Relaxed point defects in NdZnPO (R-3m)

Each is one defect in a periodic cell, named by the atoms that it adds and removes. Nearby atoms may have rearranged, and its site needn't be the most stable one. Unless it was free, the lattice is the bulk crystal's, which may come from another functional.

P in place of one Zn atom (Nd14O14P15Zn13, charge +3), loosely relaxed in r2SCAN:
56
Lattice="-9.9466 -3.4456 0 -7.9573 6.8912 0 -1.9893 -1.1485 -10.3764" pbc="T T T"
Zn -9.944 -3.449 -9.465
Zn -15.918 -0.002 -9.451
Zn -11.945 -0.01 -9.471
Zn -7.967 0.003 -9.469
Zn -14.049 3.378 -9.358
Zn -9.833 3.367 -9.356
Zn -3.984 0.136 -9.348
P -11.939 4.595 -9.066
P -11.914 -2.285 -8.763
P -7.983 -2.278 -8.764
P -13.923 1.125 -8.767
P -9.951 1.123 -8.766
P -17.885 1.164 -8.763
P -5.999 1.164 -8.758
Nd -13.924 -1.16 -6.703
Nd -9.943 -1.14 -6.677
Nd -6.034 -1.135 -6.687
Nd -11.942 2.245 -6.705
Nd -15.906 2.283 -6.703
Nd -7.954 2.3 -6.687
Nd -9.9 5.771 -6.68
O -9.932 -3.448 -6.084
O -3.989 -0.054 -6.134
O -11.941 0.005 -6.076
O -7.96 0.008 -6.055
O -5.953 3.43 -6.079
O -13.897 3.453 -6.123
O -9.988 3.463 -6.132
O -13.914 -1.17 -4.322
O -9.966 -1.153 -4.3
O -5.972 -1.156 -4.318
O -15.893 2.286 -4.327
O -11.948 2.286 -4.326
O -7.975 2.334 -4.314
O -9.932 5.752 -4.298
Nd -9.903 -3.431 -3.752
Nd -4.004 -0.007 -3.777
Nd -13.938 3.437 -3.757
Nd -9.966 3.43 -3.775
Nd -11.939 0.015 -3.729
Nd -7.964 0.009 -3.691
Nd -5.943 3.421 -3.742
P -7.874 -2.307 -1.633
P -13.923 1.136 -1.617
P -9.987 1.085 -1.636
P -6.006 1.208 -1.64
P -1.981 0.945 -1.532
P -11.79 4.698 -1.542
P -8.12 4.675 -1.543
Zn -9.85 -1.189 -0.876
Zn -5.956 -1.046 -0.879
Zn -15.886 2.342 -0.874
Zn -11.912 2.281 -0.879
Zn -8.037 2.255 -0.88
Zn -4.032 2.288 -0.864
P -9.931 5.745 -0.882

Nd in place of one O atom (Nd15O13P14Zn14, charge +1, atomic moments summing to 1.3 μB), loosely relaxed in r2SCAN:
56
Lattice="-9.9466 -3.4456 0 -7.9573 6.8912 0 -1.9893 -1.1485 -10.3764" pbc="T T T"
Zn -15.879 -0.032 -9.479
Zn -4.007 -0.017 -9.527
Zn -13.958 3.432 -9.476
Zn -9.959 3.438 -9.526
Zn -9.905 -3.431 -9.43
Zn -11.945 0.022 -9.396
Zn -7.976 0.036 -9.349
P -11.949 -2.287 -8.795
P -17.886 1.122 -8.832
P -11.968 4.573 -8.78
P -7.934 -2.277 -8.712
P -5.943 1.145 -8.724
P -13.938 1.177 -8.742
P -9.96 1.198 -8.703
Nd -9.938 5.738 -7.078
Nd -13.925 -1.167 -6.664
Nd -9.968 -1.165 -6.664
Nd -15.922 2.316 -6.666
Nd -11.933 2.299 -6.66
Nd -7.967 2.333 -6.659
Nd -5.943 -1.145 -6.645
O -11.949 -0.066 -6.109
O -7.962 0.003 -6.098
O -13.877 3.469 -6.087
O -6.005 3.493 -6.105
O -10.095 -3.561 -5.926
O -3.804 -0.11 -5.892
O -9.95 3.67 -5.867
O -6.084 -1.148 -4.307
O -14.067 -0.997 -4.339
O -9.916 -1.023 -4.329
O -12.018 2.12 -4.347
O -7.854 2.216 -4.321
O -15.761 2.361 -4.329
Nd -9.965 5.747 -3.875
Nd -11.984 -0.155 -3.701
Nd -7.963 0.007 -3.667
Nd -13.795 3.456 -3.7
Nd -6.045 3.569 -3.708
Nd -9.967 2.824 -3.565
Nd -9.483 -3.161 -3.542
Nd -4.447 0.306 -3.541
P -2.001 1.057 -1.672
P -11.861 4.615 -1.723
P -8.043 4.628 -1.724
P -13.909 1.125 -1.607
P -7.81 -2.286 -1.499
P -6.054 1.233 -1.454
P -9.972 1.028 -1.446
Zn -9.927 -1.251 -0.897
Zn -5.863 -1.092 -0.853
Zn -15.898 2.26 -0.946
Zn -11.95 2.308 -0.902
Zn -3.965 2.308 -0.889
Zn -8.04 2.352 -0.873
Zn -9.962 5.725 -0.811

Nd in place of one O atom (Nd15O13P14Zn14, charge +3, atomic moments summing to 1.3 μB), loosely relaxed in r2SCAN:
56
Lattice="-9.9466 -3.4456 0 -7.9573 6.8912 0 -1.9893 -1.1485 -10.3764" pbc="T T T"
Zn -15.869 -0.039 -9.482
Zn -4.018 -0.011 -9.507
Zn -9.951 3.434 -9.533
Zn -9.9 -3.425 -9.418
Zn -11.947 0.027 -9.389
Zn -13.962 3.421 -9.447
Zn -7.978 0.028 -9.315
P -17.875 1.118 -8.86
P -11.953 -2.278 -8.805
P -13.937 1.172 -8.753
P -11.974 4.569 -8.832
P -7.93 -2.283 -8.715
P -5.943 1.139 -8.73
P -9.96 1.199 -8.718
Nd -9.938 5.704 -7.167
Nd -13.92 -1.176 -6.659
Nd -15.925 2.307 -6.659
Nd -11.93 2.3 -6.668
Nd -7.955 2.331 -6.666
Nd -9.977 -1.176 -6.644
Nd -5.939 -1.151 -6.632
O -11.952 -0.064 -6.096
O -7.969 -0.001 -6.098
O -13.872 3.461 -6.088
O -5.992 3.492 -6.1
O -9.95 3.708 -5.851
O -10.184 -3.608 -5.832
O -3.729 -0.167 -5.81
O -14.054 -1.053 -4.327
O -9.916 -1.056 -4.307
O -6.079 -1.149 -4.296
O -11.974 2.134 -4.345
O -7.873 2.221 -4.326
O -15.779 2.366 -4.323
Nd -9.975 5.793 -4.013
Nd -12.003 -0.115 -3.698
Nd -7.964 0.009 -3.688
Nd -13.798 3.439 -3.707
Nd -6.027 3.561 -3.711
Nd -9.453 -3.155 -3.475
Nd -4.49 0.31 -3.462
Nd -9.947 2.86 -3.549
P -11.858 4.633 -1.777
P -8.036 4.642 -1.777
P -2.001 1.057 -1.731
P -13.906 1.132 -1.621
P -7.809 -2.264 -1.498
P -9.979 1.033 -1.48
P -6.075 1.25 -1.447
Zn -9.938 -1.239 -0.879
Zn -15.888 2.26 -0.946
Zn -11.953 2.314 -0.896
Zn -3.969 2.316 -0.877
Zn -5.863 -1.084 -0.824
Zn -8.059 2.355 -0.849
Zn -9.956 5.734 -0.848

Nd in place of one O atom (Nd15O13P14Zn14, charge +5), loosely relaxed in r2SCAN:
56
Lattice="-9.9466 -3.4456 0 -7.9573 6.8912 0 -1.9893 -1.1485 -10.3764" pbc="T T T"
Zn -4.074 -0.003 -9.56
Zn -9.943 3.381 -9.584
Zn -15.825 -0.055 -9.478
Zn -9.853 -3.398 -9.444
Zn -13.989 3.393 -9.431
Zn -7.97 0.019 -9.263
Zn -11.941 0.06 -9.348
P -11.959 -2.238 -8.857
P -17.82 1.092 -8.898
P -12.009 4.545 -8.91
P -7.931 -2.285 -8.671
P -5.95 1.139 -8.708
P -13.928 1.159 -8.715
P -9.951 1.189 -8.684
Nd -9.942 5.692 -7.566
Nd -13.928 -1.173 -6.636
Nd -9.984 -1.168 -6.623
Nd -5.938 -1.154 -6.622
Nd -15.919 2.288 -6.639
Nd -11.935 2.312 -6.638
Nd -7.958 2.337 -6.631
O -11.959 -0.047 -6.069
O -7.97 0.004 -6.081
O -13.88 3.452 -6.065
O -5.988 3.473 -6.064
O -10.317 -3.656 -5.81
O -3.656 -0.182 -5.848
O -9.946 3.898 -5.814
Nd -10.004 5.809 -4.621
O -9.91 -1.144 -4.287
O -6.006 -1.112 -4.284
O -11.885 2.198 -4.31
O -7.971 2.262 -4.289
O -4.089 2.294 -4.292
O -15.84 2.375 -4.305
Nd -11.999 -0.088 -3.694
Nd -7.969 0.005 -3.711
Nd -13.811 3.439 -3.698
Nd -6.01 3.529 -3.694
Nd -9.949 2.987 -3.353
Nd -9.499 -3.216 -3.35
Nd -4.442 0.256 -3.289
P -2.004 1.086 -1.738
P -11.905 4.608 -1.709
P -7.99 4.616 -1.729
P -13.884 1.131 -1.637
P -7.811 -2.251 -1.516
P -9.974 1.033 -1.499
P -6.082 1.239 -1.434
Zn -15.834 2.265 -0.951
Zn -9.956 5.731 -0.988
Zn -9.93 -1.233 -0.887
Zn -5.878 -1.08 -0.761
Zn -11.958 2.293 -0.841
Zn -8.055 2.325 -0.797
Zn -3.997 2.348 -0.836

Nd in place of one O atom (Nd15O13P14Zn14, charge -1), loosely relaxed in r2SCAN:
56
Lattice="-9.9466 -3.4456 0 -7.9573 6.8912 0 -1.9893 -1.1485 -10.3764" pbc="T T T"
Zn -9.956 -3.452 -9.459
Zn -15.936 0.007 -9.494
Zn -11.951 -0.027 -9.477
Zn -7.968 0.006 -9.49
Zn -3.976 0.038 -9.361
Zn -9.913 3.444 -9.363
Zn -13.936 3.451 -9.374
P -7.964 -2.274 -8.788
P -13.925 1.147 -8.789
P -9.96 1.14 -8.796
P -5.99 1.162 -8.791
P -11.924 -2.294 -8.742
P -17.897 1.175 -8.743
P -11.901 4.619 -8.512
Nd -6.007 -1.153 -6.701
Nd -13.949 -1.126 -6.718
Nd -9.962 -1.127 -6.725
Nd -11.942 2.241 -6.697
Nd -15.881 2.305 -6.723
Nd -7.929 2.301 -6.729
Nd -9.929 5.743 -6.499
O -9.835 -3.397 -6.158
O -11.963 -0.058 -6.107
O -7.972 0.009 -6.119
O -4.086 0.062 -6.142
O -9.94 3.323 -6.142
O -13.875 3.438 -6.099
O -6 3.484 -6.113
O -14.064 -1.03 -4.356
O -9.915 -1.038 -4.361
O -7.88 2.207 -4.357
O -15.752 2.352 -4.356
O -6.091 -1.169 -4.348
O -11.962 2.122 -4.344
Nd -9.666 -3.295 -3.808
Nd -4.247 0.164 -3.803
Nd -9.942 3.141 -3.802
Nd -11.989 -0.145 -3.704
Nd -7.966 -0.001 -3.707
Nd -13.781 3.459 -3.723
Nd -6.058 3.554 -3.72
Nd -9.939 5.744 -2.975
P -7.924 -2.299 -1.605
P -9.964 1.092 -1.619
P -13.924 1.152 -1.639
P -6 1.17 -1.633
P -2.008 1.167 -1.49
P -11.939 4.584 -1.503
P -7.935 4.584 -1.496
Zn -9.925 -1.181 -0.908
Zn -5.972 -1.122 -0.934
Zn -15.878 2.308 -0.918
Zn -11.935 2.272 -0.946
Zn -7.984 2.278 -0.934
Zn -4.01 2.326 -0.946
Zn -9.931 5.753 -0.371

Nd in place of one O atom (Nd15O13P14Zn14, charge -3, atomic moments summing to 1.1 μB), loosely relaxed in r2SCAN:
56
Lattice="-9.9466 -3.4456 0 -7.9573 6.8912 0 -1.9893 -1.1485 -10.3764" pbc="T T T"
Zn -15.939 0.002 -9.488
Zn -11.953 -0.026 -9.477
Zn -7.972 -0.003 -9.485
Zn -9.963 -3.459 -9.438
Zn -3.979 0.034 -9.385
Zn -13.942 3.442 -9.407
Zn -9.91 3.439 -9.367
P -7.961 -2.287 -8.765
P -13.93 1.141 -8.774
P -9.966 1.134 -8.775
P -5.99 1.154 -8.779
P -11.935 -2.289 -8.734
P -17.897 1.162 -8.709
P -11.91 4.618 -8.534
Nd -6 -1.159 -6.683
Nd -13.948 -1.133 -6.705
Nd -9.956 -1.126 -6.706
Nd -11.958 2.24 -6.697
Nd -15.883 2.28 -6.697
Nd -7.945 2.28 -6.706
Nd -9.917 5.743 -6.491
O -9.822 -3.399 -6.176
O -4.065 0.057 -6.167
O -9.97 3.32 -6.153
O -11.956 -0.039 -6.13
O -7.967 0 -6.138
O -13.887 3.419 -6.116
O -6.02 3.44 -6.134
O -6.011 -1.226 -4.351
O -9.949 -0.951 -4.363
O -13.989 -0.942 -4.365
O -15.733 2.199 -4.357
O -7.993 2.206 -4.353
O -12 2.138 -4.349
Nd -9.549 -3.225 -3.84
Nd -4.304 0.232 -3.831
Nd -9.997 3.169 -3.803
Nd -11.974 -0.109 -3.697
Nd -7.9 -0.042 -3.726
Nd -6.094 3.436 -3.732
Nd -13.865 3.458 -3.729
Nd -9.918 5.787 -3.015
P -9.95 1.122 -1.603
P -13.926 1.157 -1.603
P -6.001 1.168 -1.577
P -7.916 -2.286 -1.534
P -2 1.191 -1.503
P -11.928 4.588 -1.519
P -7.916 4.603 -1.483
Zn -9.931 -1.156 -0.926
Zn -5.946 -1.13 -0.928
Zn -15.874 2.307 -0.906
Zn -11.94 2.284 -0.949
Zn -7.979 2.306 -0.938
Zn -4.003 2.325 -0.947
Zn -9.923 5.743 -0.41

Nd in place of one O atom (Nd15O13P14Zn14, charge +2, atomic moments summing to 2 μB), loosely relaxed in r2SCAN:
56
Lattice="-9.9466 -3.4456 0 -7.9573 6.8912 0 -1.9893 -1.1485 -10.3764" pbc="T T T"
Zn -15.873 -0.037 -9.48
Zn -4.014 -0.011 -9.52
Zn -13.958 3.429 -9.472
Zn -9.956 3.439 -9.531
Zn -9.899 -3.43 -9.428
Zn -11.946 0.031 -9.381
Zn -7.977 0.029 -9.34
P -11.952 -2.277 -8.808
P -17.876 1.117 -8.84
P -11.973 4.577 -8.806
P -7.932 -2.282 -8.701
P -5.943 1.141 -8.729
P -13.937 1.175 -8.743
P -9.959 1.199 -8.699
Nd -9.941 5.732 -7.128
Nd -13.927 -1.173 -6.664
Nd -9.972 -1.163 -6.658
Nd -15.92 2.301 -6.669
Nd -11.928 2.306 -6.664
Nd -7.964 2.332 -6.661
Nd -5.941 -1.154 -6.649
O -11.958 -0.06 -6.097
O -7.966 0 -6.093
O -13.87 3.461 -6.087
O -6 3.484 -6.096
O -10.149 -3.568 -5.885
O -3.758 -0.119 -5.852
O -9.943 3.697 -5.853
O -6.099 -1.162 -4.311
O -14.057 -1.039 -4.33
O -9.923 -1.045 -4.315
O -11.973 2.127 -4.338
O -7.875 2.211 -4.316
O -15.754 2.354 -4.333
Nd -9.948 5.756 -3.975
Nd -12.006 -0.125 -3.701
Nd -7.968 -0.001 -3.675
Nd -13.785 3.446 -3.702
Nd -6.039 3.559 -3.704
Nd -9.448 -3.172 -3.533
Nd -4.496 0.292 -3.523
Nd -9.948 2.865 -3.547
P -2.002 1.06 -1.718
P -11.874 4.623 -1.724
P -8.029 4.632 -1.726
P -13.906 1.128 -1.616
P -7.815 -2.268 -1.491
P -9.977 1.037 -1.469
P -6.067 1.24 -1.448
Zn -9.936 -1.243 -0.889
Zn -15.89 2.264 -0.943
Zn -11.953 2.309 -0.892
Zn -3.969 2.308 -0.888
Zn -5.871 -1.081 -0.831
Zn -8.046 2.351 -0.845
Zn -9.96 5.734 -0.841

Nd in place of one O atom (Nd15O13P14Zn14, charge +4, atomic moments summing to 0.6 μB), loosely relaxed in r2SCAN:
56
Lattice="-9.9466 -3.4456 0 -7.9573 6.8912 0 -1.9893 -1.1485 -10.3764" pbc="T T T"
Zn -9.95 3.406 -9.564
Zn -9.872 -3.412 -9.469
Zn -15.818 -0.052 -9.479
Zn -4.03 -0.023 -9.523
Zn -11.939 0.038 -9.36
Zn -13.964 3.402 -9.421
Zn -7.971 0.015 -9.244
P -11.945 -2.262 -8.854
P -17.818 1.09 -8.911
P -11.983 4.552 -8.868
P -7.932 -2.297 -8.679
P -5.935 1.134 -8.713
P -13.919 1.161 -8.731
P -9.953 1.195 -8.684
Nd -9.866 5.678 -7.418
Nd -13.922 -1.183 -6.634
Nd -9.983 -1.177 -6.63
Nd -5.925 -1.15 -6.625
Nd -15.913 2.287 -6.645
Nd -11.929 2.313 -6.639
Nd -7.949 2.337 -6.635
O -11.956 -0.056 -6.075
O -7.967 0 -6.087
O -13.874 3.457 -6.069
O -5.977 3.475 -6.071
O -3.715 -0.134 -5.873
O -10.271 -3.652 -5.82
O -9.907 3.84 -5.799
Nd -10.147 5.868 -4.52
O -9.905 -1.117 -4.297
O -6.023 -1.12 -4.281
O -11.899 2.17 -4.316
O -7.927 2.244 -4.292
O -4.096 2.315 -4.283
O -15.816 2.369 -4.314
Nd -11.997 -0.103 -3.694
Nd -7.97 -0.001 -3.707
Nd -13.798 3.443 -3.699
Nd -6.009 3.544 -3.697
Nd -9.53 -3.229 -3.442
Nd -9.935 2.98 -3.442
Nd -4.496 0.288 -3.262
P -2.009 1.075 -1.738
P -11.897 4.618 -1.731
P -8.011 4.625 -1.741
P -13.89 1.129 -1.636
P -7.829 -2.261 -1.542
P -9.977 1.049 -1.506
P -6.094 1.248 -1.393
Zn -15.86 2.264 -0.965
Zn -9.963 5.731 -0.954
Zn -9.939 -1.222 -0.9
Zn -11.955 2.308 -0.879
Zn -5.899 -1.108 -0.766
Zn -8.076 2.348 -0.808
Zn -3.971 2.342 -0.826

Nd in place of one O atom (Nd15O13P14Zn14, charge -2, atomic moments summing to 0.6 μB), loosely relaxed in r2SCAN:
56
Lattice="-9.9466 -3.4456 0 -7.9573 6.8912 0 -1.9893 -1.1485 -10.3764" pbc="T T T"
Zn -9.954 -3.456 -9.452
Zn -15.933 0.001 -9.492
Zn -11.941 -0.027 -9.478
Zn -7.965 0.001 -9.487
Zn -3.97 0.036 -9.358
Zn -13.927 3.44 -9.386
Zn -9.903 3.443 -9.374
P -7.954 -2.287 -8.777
P -13.92 1.136 -8.784
P -9.956 1.14 -8.784
P -5.983 1.158 -8.777
P -11.918 -2.291 -8.731
P -17.89 1.169 -8.731
P -11.903 4.613 -8.522
Nd -6.009 -1.159 -6.692
Nd -13.938 -1.13 -6.702
Nd -9.947 -1.136 -6.717
Nd -11.931 2.234 -6.7
Nd -15.874 2.289 -6.717
Nd -7.929 2.293 -6.716
Nd -9.928 5.747 -6.501
O -9.817 -3.408 -6.155
O -4.082 0.053 -6.165
O -11.93 -0.058 -6.116
O -7.976 0.009 -6.132
O -9.949 3.336 -6.149
O -13.873 3.404 -6.114
O -6.002 3.473 -6.12
O -6.127 -1.288 -4.356
O -13.977 -0.953 -4.358
O -9.868 -1.043 -4.357
O -15.754 2.31 -4.354
O -7.972 2.251 -4.357
O -11.956 2.112 -4.348
Nd -9.646 -3.308 -3.806
Nd -4.374 0.222 -3.849
Nd -9.974 3.186 -3.799
Nd -11.937 -0.148 -3.7
Nd -7.904 0.035 -3.718
Nd -13.791 3.411 -3.725
Nd -6.061 3.473 -3.736
Nd -9.993 5.794 -3
P -7.936 -2.289 -1.586
P -9.958 1.111 -1.613
P -13.931 1.154 -1.622
P -6.014 1.186 -1.58
P -2.013 1.19 -1.478
P -11.959 4.59 -1.509
P -7.944 4.613 -1.499
Zn -9.933 -1.165 -0.908
Zn -5.979 -1.121 -0.936
Zn -15.883 2.313 -0.915
Zn -11.939 2.277 -0.946
Zn -7.992 2.313 -0.939
Zn -4.011 2.331 -0.942
Zn -9.919 5.752 -0.389

Nd in place of one O atom (Nd15O13P14Zn14, charge -4, atomic moments summing to 1.7 μB), loosely relaxed in r2SCAN:
56
Lattice="-9.9466 -3.4456 0 -7.9573 6.8912 0 -1.9893 -1.1485 -10.3764" pbc="T T T"
Zn -15.938 0.008 -9.483
Zn -11.948 -0.029 -9.47
Zn -7.976 0.001 -9.483
Zn -9.966 -3.455 -9.428
Zn -3.982 0.047 -9.39
Zn -9.909 3.448 -9.392
Zn -13.941 3.45 -9.416
P -7.962 -2.281 -8.765
P -13.927 1.149 -8.767
P -9.962 1.145 -8.771
P -5.995 1.161 -8.768
P -11.934 -2.291 -8.706
P -17.898 1.163 -8.704
P -11.91 4.622 -8.549
Nd -13.934 -1.124 -6.698
Nd -9.955 -1.126 -6.694
Nd -6.001 -1.141 -6.674
Nd -15.877 2.289 -6.699
Nd -11.964 2.252 -6.685
Nd -7.94 2.295 -6.695
Nd -9.923 5.74 -6.469
O -9.815 -3.408 -6.177
O -4.07 0.073 -6.164
O -9.969 3.325 -6.172
O -11.943 -0.033 -6.135
O -7.967 0.002 -6.138
O -5.991 3.449 -6.144
O -13.905 3.455 -6.132
O -9.953 -1.06 -4.36
O -13.946 -0.924 -4.363
O -15.707 2.186 -4.366
O -12.126 2.171 -4.358
O -7.894 2.253 -4.362
O -6.043 -1.179 -4.345
Nd -9.529 -3.27 -3.836
Nd -4.312 0.254 -3.826
Nd -10.002 3.027 -3.844
Nd -11.915 -0.07 -3.71
Nd -7.97 -0.004 -3.733
Nd -6.043 3.441 -3.72
Nd -13.893 3.507 -3.719
Nd -9.931 5.736 -3.055
P -9.95 1.096 -1.556
P -13.922 1.153 -1.589
P -6.002 1.154 -1.57
P -7.928 -2.291 -1.519
P -2.019 1.181 -1.496
P -11.933 4.568 -1.524
P -7.91 4.59 -1.501
Zn -11.937 2.281 -0.95
Zn -9.952 -1.189 -0.917
Zn -5.944 -1.146 -0.934
Zn -15.877 2.3 -0.907
Zn -7.974 2.302 -0.942
Zn -4.006 2.324 -0.946
Zn -9.93 5.758 -0.436

Nd in place of one P atom (Nd15O14P13Zn14, charge +2), loosely relaxed in r2SCAN:
56
Lattice="-9.9466 -3.4456 0 -7.9573 6.8912 0 -1.9893 -1.1485 -10.3764" pbc="T T T"
Nd -10.358 5.608 -10.027
Zn -14.009 -2.331 -9.802
Zn -7.926 -0.061 -9.488
Zn -9.719 -3.426 -9.373
Zn -11.944 0.028 -9.437
Zn -15.878 0.099 -9.421
Zn -13.484 3.638 -9.394
Zn -10.139 3.153 -8.98
P -7.8 -2.301 -8.752
P -13.859 1.232 -8.764
P -11.933 -2.264 -8.712
P -9.905 0.94 -8.682
P -17.876 1.159 -8.714
P -6.035 1.212 -8.721
Nd -13.95 -1.191 -6.652
Nd -6.026 -1.156 -6.664
Nd -15.898 2.267 -6.685
Nd -9.94 -1.184 -6.63
Nd -11.948 2.206 -6.643
Nd -7.963 2.285 -6.621
Nd -9.912 5.687 -6.533
O -3.992 -0.104 -6.103
O -13.893 3.433 -6.092
O -9.947 -3.487 -6.049
O -11.956 -0.071 -6.045
O -7.966 -0.018 -6.045
O -9.972 3.408 -6.007
O -5.975 3.422 -6.045
O -9.967 -1.197 -4.258
O -6.055 -1.182 -4.319
O -11.988 2.225 -4.297
O -4.037 2.242 -4.3
O -15.97 2.254 -4.299
O -7.991 2.275 -4.269
O -9.968 5.729 -4.242
Nd -9.959 -3.498 -3.685
Nd -4.078 -0.06 -3.717
Nd -11.996 -0.045 -3.699
Nd -7.991 -0.015 -3.68
Nd -13.974 3.392 -3.735
Nd -10.014 3.384 -3.653
Nd -6.018 3.411 -3.677
P -12.163 4.48 -1.776
P -13.949 1.085 -1.609
P -6.076 1.073 -1.615
P -10.01 1.174 -1.592
P -2.113 1.151 -1.614
P -8.029 -2.406 -1.511
P -8.11 4.557 -1.469
Zn -9.927 -1.067 -1.22
Zn -10.383 5.636 -1.077
Zn -4.189 2.27 -0.972
Zn -15.886 2.104 -0.9
Zn -12.003 2.315 -0.85
Zn -6.001 -1.203 -0.848
Zn -7.99 2.261 -0.824

Nd in place of one P atom (Nd15O14P13Zn14, charge +4), loosely relaxed in r2SCAN:
56
Lattice="-9.9466 -3.4456 0 -7.9573 6.8912 0 -1.9893 -1.1485 -10.3764" pbc="T T T"
Zn -15.925 2.27 -9.894
Zn -3.794 -0.214 -9.485
Zn -11.855 0.036 -9.521
Zn -7.998 0.164 -9.497
Zn -10.035 3.742 -9.526
Zn -10.098 -3.312 -9.435
Zn -15.915 -0.31 -9.447
Nd -13.331 3.772 -9.242
P -7.977 -2.255 -8.777
P -17.831 1.143 -8.768
P -13.972 1.129 -8.777
P -10.016 1.368 -8.771
P -11.987 -2.24 -8.713
P -5.879 0.936 -8.724
Nd -7.912 2.342 -6.652
Nd -13.894 -1.149 -6.638
Nd -9.925 -1.108 -6.641
Nd -15.852 2.328 -6.603
Nd -9.856 5.808 -6.612
Nd -5.988 -1.01 -6.514
Nd -11.807 2.244 -6.536
O -13.752 3.543 -6.242
O -9.868 -3.408 -6.061
O -15.86 0.04 -6.067
O -9.897 3.511 -6.062
O -11.9 0.018 -6.032
O -3.929 -0.006 -6.037
O -7.953 0.058 -6.032
O -13.862 -1.122 -4.28
O -9.888 -1.106 -4.282
O -15.769 2.374 -4.294
O -7.887 2.354 -4.298
O -9.866 5.807 -4.271
O -5.926 -1.109 -4.228
O -11.864 2.331 -4.25
Nd -9.847 -3.382 -3.698
Nd -11.866 0.012 -3.653
Nd -3.902 0.056 -3.673
Nd -13.826 3.496 -3.685
Nd -9.846 3.497 -3.697
Nd -5.886 3.473 -3.703
Nd -7.921 0.07 -3.649
P -11.829 -2.212 -1.602
P -9.844 1.183 -1.611
P -5.894 1.229 -1.6
P -7.859 4.612 -1.645
P -11.81 4.663 -1.57
P -7.849 -2.273 -1.544
P -13.823 1.189 -1.543
Zn -9.68 5.904 -1.13
Zn -15.874 2.285 -1.013
Zn -11.792 2.308 -0.954
Zn -9.864 -1.074 -0.893
Zn -5.883 -1.017 -0.939
Zn -3.886 2.283 -0.89
Zn -7.886 2.359 -0.891

Nd in place of one P atom (Nd15O14P13Zn14, charge +6), relaxed in r2SCAN:
56
Lattice="-9.9466 -3.4456 0 -7.9573 6.8912 0 -1.9893 -1.1485 -10.3764" pbc="T T T"
Zn -8.413 2.619 -9.774
Nd -11.45 3.326 -9.725
Zn -4.076 0.522 -9.595
Zn -14.627 3.187 -9.627
Zn -10.051 -3.411 -9.489
Zn -11.965 -0.09 -9.503
Zn -7.964 -0.07 -9.501
Zn -15.828 0.152 -9.409
P -12.005 -2.325 -8.676
P -8.083 -2.242 -8.682
P -17.992 1.204 -8.699
P -10.009 1.168 -8.736
P -6.091 1.249 -8.715
P -13.793 1.268 -8.693
Nd -13.972 -1.136 -6.638
Nd -9.992 -1.117 -6.607
Nd -6.092 -1.062 -6.592
Nd -15.891 2.345 -6.623
Nd -7.99 2.38 -6.584
Nd -9.897 5.836 -6.484
Nd -11.988 2.214 -6.427
O -4.011 -0.047 -6.074
O -13.864 3.53 -6.068
O -10.074 3.533 -6.052
O -9.942 -3.42 -5.996
O -11.985 -0.016 -5.989
O -8.02 0.069 -6.039
O -5.99 3.503 -6.048
O -9.974 -1.109 -4.263
O -6.041 -1.094 -4.27
O -4.036 2.304 -4.283
O -15.866 2.363 -4.279
O -7.998 2.368 -4.266
O -11.971 2.274 -4.171
O -9.947 5.805 -4.029
Nd -9.826 -3.341 -3.675
Nd -8.012 0.054 -3.675
Nd -4.112 0.071 -3.722
Nd -9.974 3.403 -3.672
Nd -13.935 3.503 -3.656
Nd -5.975 3.507 -3.707
Nd -11.982 -0.038 -3.626
Zn -9.951 5.883 -1.838
P -7.94 -2.231 -1.603
P -9.974 1.134 -1.588
P -5.982 1.197 -1.6
P -7.924 4.594 -1.582
P -13.967 1.205 -1.533
P -1.997 1.219 -1.505
P -11.887 4.632 -1.464
Zn -7.989 2.201 -1.037
Zn -11.931 2.255 -0.982
Zn -4.037 2.365 -0.969
Zn -9.892 -1.132 -0.906
Zn -6.018 -1.046 -0.95
Zn -15.901 2.454 -0.896

Nd in place of one P atom (Nd15O14P13Zn14, charge -2), loosely relaxed in r2SCAN:
56
Lattice="-9.9466 -3.4456 0 -7.9573 6.8912 0 -1.9893 -1.1485 -10.3764" pbc="T T T"
Zn -14.305 3.247 -10.165
Zn -9.905 -3.38 -9.469
Zn -11.849 -0.012 -9.479
Zn -7.9 0.084 -9.469
Zn -15.877 0.148 -9.448
Zn -3.996 -0.331 -9.279
Zn -10.246 3.669 -9.269
P -13.776 1.269 -8.853
P -11.939 -2.298 -8.792
P -7.812 -2.229 -8.837
P -17.91 1.228 -8.787
P -9.883 1.183 -8.773
P -5.891 1.304 -8.813
Nd -12.979 4.045 -8.094
Nd -9.868 -1.174 -6.733
Nd -13.859 -1.042 -6.694
Nd -5.922 -0.717 -6.693
Nd -15.949 2.282 -6.721
Nd -7.879 2.36 -6.717
Nd -9.989 5.74 -6.691
Nd -11.655 2.14 -6.563
O -9.927 -3.421 -6.081
O -15.866 0.036 -6.084
O -7.994 0.098 -6.064
O -13.903 3.074 -6.079
O -11.82 -0.086 -6.028
O -3.834 0.223 -6.008
O -9.757 3.454 -5.985
O -6.003 -1.108 -4.369
O -9.889 -1.156 -4.316
O -13.91 -1.042 -4.295
O -11.83 2.209 -4.259
O -15.969 2.3 -4.322
O -7.878 2.3 -4.292
O -9.945 5.768 -4.319
Nd -13.912 3.413 -3.833
Nd -9.96 -3.45 -3.691
Nd -7.95 0.018 -3.695
Nd -3.938 0.055 -3.686
Nd -9.865 3.479 -3.662
Nd -5.951 3.482 -3.686
Nd -11.89 -0.056 -3.63
P -12.023 4.555 -2.003
P -7.987 -2.322 -1.637
P -13.944 1.145 -1.619
P -9.885 1.128 -1.615
P -1.991 1.076 -1.637
P -5.941 1.194 -1.607
P -8.007 4.629 -1.61
Zn -6.055 -1.091 -1.097
Zn -11.907 2.219 -1.089
Zn -9.997 -1.201 -0.887
Zn -15.966 2.271 -0.878
Zn -3.869 2.304 -0.889
Zn -7.925 2.394 -0.876
Zn -10.113 5.676 -0.623
